Relaxed surfaces of InGaAg2O4 (P2/m)

Miller indices refer to the conventional cell with roughly a = 5.5 Å, b = 3.1 Å, c = 6.5 Å, beta = 106.2°. A slab's termination, or an adsorbate's site, needn't be the most stable one. Unless it was free, the lattice is the bulk crystal's, which may come from another functional.

A (001) slab (8 Ag, 4 Ga, 4 In and 16 O atoms), relaxed in r2SCAN:
32
Lattice="6.2578 0 0 3.1289 5.445 0 0 0 26.9033" pbc="T T F"
Ag 3.123 3.415 7.67
Ag 6.252 3.414 7.67
O 4.688 4.36 9.206
O 7.817 4.36 9.206
O 3.123 1.921 9.316
O 6.252 1.921 9.315
In 3.123 -0.001 10.26
In 9.381 5.444 10.26
Ga 1.559 2.7 10.374
Ga 4.688 2.7 10.374
O 1.559 0.997 11.363
O 4.688 0.997 11.363
O 3.124 3.555 11.363
O 6.253 3.555 11.363
Ag 1.564 0.93 13.452
Ag 4.693 0.93 13.452
Ag 3.129 3.652 13.452
Ag 6.258 3.652 13.452
O 1.57 0.863 15.54
O 4.699 0.863 15.54
O 3.134 3.75 15.54
O 6.263 3.75 15.54
Ga 4.699 4.605 16.53
Ga 7.828 4.605 16.53
In 3.134 1.86 16.643
In 6.263 1.86 16.643
O 3.134 5.384 17.588
O 6.263 5.384 17.588
O 4.699 2.945 17.697
O 7.828 2.945 17.697
Ag 3.134 3.891 19.233
Ag 6.264 3.89 19.233

A (001) slab with CO added as an adsorbate (8 Ag, 1 C, 4 Ga, 4 In and 17 O atoms), relaxed in r2SCAN with the first 18 atoms held:
34
Lattice="6.2578 0 0 3.1289 5.445 0 0 0 26.9033" pbc="T T F"
Ag 3.123 3.415 6.42
Ag 6.252 3.414 6.42
O 4.688 4.36 7.956
O 7.817 4.36 7.956
O 3.123 1.921 8.066
O 6.252 1.921 8.065
In 3.123 -0.001 9.01
In 9.381 5.444 9.01
Ga 1.559 2.7 9.124
Ga 4.688 2.7 9.124
O 1.559 0.997 10.113
O 4.688 0.997 10.113
O 3.124 3.555 10.113
O 6.253 3.555 10.113
Ag 1.564 0.93 12.202
Ag 4.693 0.93 12.202
Ag 3.129 3.652 12.202
Ag 6.258 3.652 12.202
O 1.553 0.865 14.3
O 4.711 0.865 14.299
O 6.262 3.738 14.29
O 3.132 3.753 14.283
Ga 4.704 4.599 15.266
Ga 7.817 4.6 15.264
In 3.132 1.861 15.387
In 6.261 1.86 15.425
O 6.26 5.383 16.324
O 4.68 2.962 16.446
O 3.13 5.351 16.357
O 7.845 2.965 16.452
Ag 6.249 3.914 17.998
Ag 3.124 3.981 18.004
C 3.168 3.615 19.907
O 3.209 3.345 21.01

A (001) slab with CO added as an adsorbate (8 Ag, 1 C, 4 Ga, 4 In and 17 O atoms), relaxed in r2SCAN with the first 18 atoms held:
34
Lattice="6.2578 0 0 3.1289 5.445 0 0 0 26.9033" pbc="T T F"
Ag 3.123 3.415 6.42
Ag 6.252 3.414 6.42
O 4.688 4.36 7.956
O 7.817 4.36 7.956
O 3.123 1.921 8.066
O 6.252 1.921 8.065
In 3.123 -0.001 9.01
In 9.381 5.444 9.01
Ga 1.559 2.7 9.124
Ga 4.688 2.7 9.124
O 1.559 0.997 10.113
O 4.688 0.997 10.113
O 3.124 3.555 10.113
O 6.253 3.555 10.113
Ag 1.564 0.93 12.202
Ag 4.693 0.93 12.202
Ag 3.129 3.652 12.202
Ag 6.258 3.652 12.202
O 1.569 0.866 14.283
O 4.699 0.868 14.305
O 3.157 3.749 14.292
O 6.24 3.748 14.292
Ga 4.699 4.621 15.274
Ga 7.827 4.593 15.274
In 3.136 1.861 15.396
In 6.261 1.861 15.399
O 3.136 5.378 16.336
O 6.26 5.378 16.335
O 7.828 2.936 16.39
O 4.699 2.988 16.54
Ag 3.129 3.894 18.005
Ag 6.263 3.896 18.005
C 7.822 4.406 19.33
O 7.821 5.138 20.216

A (001) slab with CO added as an adsorbate (8 Ag, 1 C, 4 Ga, 4 In and 17 O atoms), relaxed in r2SCAN with the first 18 atoms held:
34
Lattice="6.2578 0 0 3.1289 5.445 0 0 0 26.9033" pbc="T T F"
Ag 3.123 3.415 6.42
Ag 6.252 3.414 6.42
O 4.688 4.36 7.956
O 7.817 4.36 7.956
O 3.123 1.921 8.066
O 6.252 1.921 8.065
In 3.123 -0.001 9.01
In 9.381 5.444 9.01
Ga 1.559 2.7 9.124
Ga 4.688 2.7 9.124
O 1.559 0.997 10.113
O 4.688 0.997 10.113
O 3.124 3.555 10.113
O 6.253 3.555 10.113
Ag 1.564 0.93 12.202
Ag 4.693 0.93 12.202
Ag 3.129 3.652 12.202
Ag 6.258 3.652 12.202
O 3.131 3.746 14.239
O 1.589 0.827 14.33
O 4.672 0.828 14.331
O 6.259 3.844 14.345
Ga 4.616 4.555 15.249
Ga 7.903 4.555 15.249
In 6.26 1.849 15.429
In 3.13 1.904 15.355
O 3.131 5.33 16.336
O 4.708 2.962 16.375
O 7.811 2.965 16.377
O 3.129 0.127 16.622
C 3.125 0.123 17.958
Ag 3.129 3.622 18.104
Ag 6.233 3.48 18.366
O 3.131 1.125 18.643

A (001) slab (8 Ag, 4 Ga, 4 In and 16 O atoms), relaxed in HSE06+D4 with the first 18 atoms held:
32
Lattice="6.2578 0 0 3.1289 5.445 0 0 0 26.9033" pbc="T T F"
Ag 3.123 3.415 6.42
Ag 6.252 3.414 6.42
O 4.688 4.36 7.956
O 7.817 4.36 7.956
O 3.123 1.921 8.066
O 6.252 1.921 8.065
In 3.123 -0.001 9.01
In 9.381 5.444 9.01
Ga 1.559 2.7 9.124
Ga 4.688 2.7 9.124
O 1.559 0.997 10.113
O 4.688 0.997 10.113
O 3.124 3.555 10.113
O 6.253 3.555 10.113
Ag 1.564 0.93 12.202
Ag 4.693 0.93 12.202
Ag 3.129 3.652 12.202
Ag 6.258 3.652 12.202
O 1.568 0.863 14.274
O 4.697 0.863 14.274
O 3.132 3.743 14.275
O 6.261 3.743 14.275
Ga 4.697 4.603 15.248
Ga 7.826 4.603 15.248
In 3.132 1.853 15.359
In 6.261 1.853 15.36
O 3.132 5.384 16.301
O 6.261 5.384 16.301
O 4.696 2.934 16.408
O 7.825 2.934 16.408
Ag 3.132 3.876 17.919
Ag 6.261 3.876 17.919

A (001) slab with CO added as an adsorbate (8 Ag, 1 C, 4 Ga, 4 In and 17 O atoms), relaxed in HSE06+D4 with the first 18 atoms held:
34
Lattice="6.2578 0 0 3.1289 5.445 0 0 0 26.9033" pbc="T T F"
Ag 3.123 3.415 6.42
Ag 6.252 3.414 6.42
O 4.688 4.36 7.956
O 7.817 4.36 7.956
O 3.123 1.921 8.066
O 6.252 1.921 8.065
In 3.123 -0.001 9.01
In 9.381 5.444 9.01
Ga 1.559 2.7 9.124
Ga 4.688 2.7 9.124
O 1.559 0.997 10.113
O 4.688 0.997 10.113
O 3.124 3.555 10.113
O 6.253 3.555 10.113
Ag 1.564 0.93 12.202
Ag 4.693 0.93 12.202
Ag 3.129 3.652 12.202
Ag 6.258 3.652 12.202
O 3.133 3.751 14.217
O 1.592 0.841 14.301
O 4.671 0.84 14.301
O 6.261 3.849 14.305
Ga 4.623 4.566 15.219
Ga 7.9 4.565 15.216
In 3.131 1.908 15.339
In 6.261 1.859 15.388
O 4.708 2.966 16.318
O 7.812 2.967 16.318
O 3.131 5.35 16.282
O 3.125 0.102 16.539
C 3.125 0.095 17.884
Ag 3.129 3.717 18.044
Ag 6.238 3.449 18.329
O 3.135 1.117 18.529
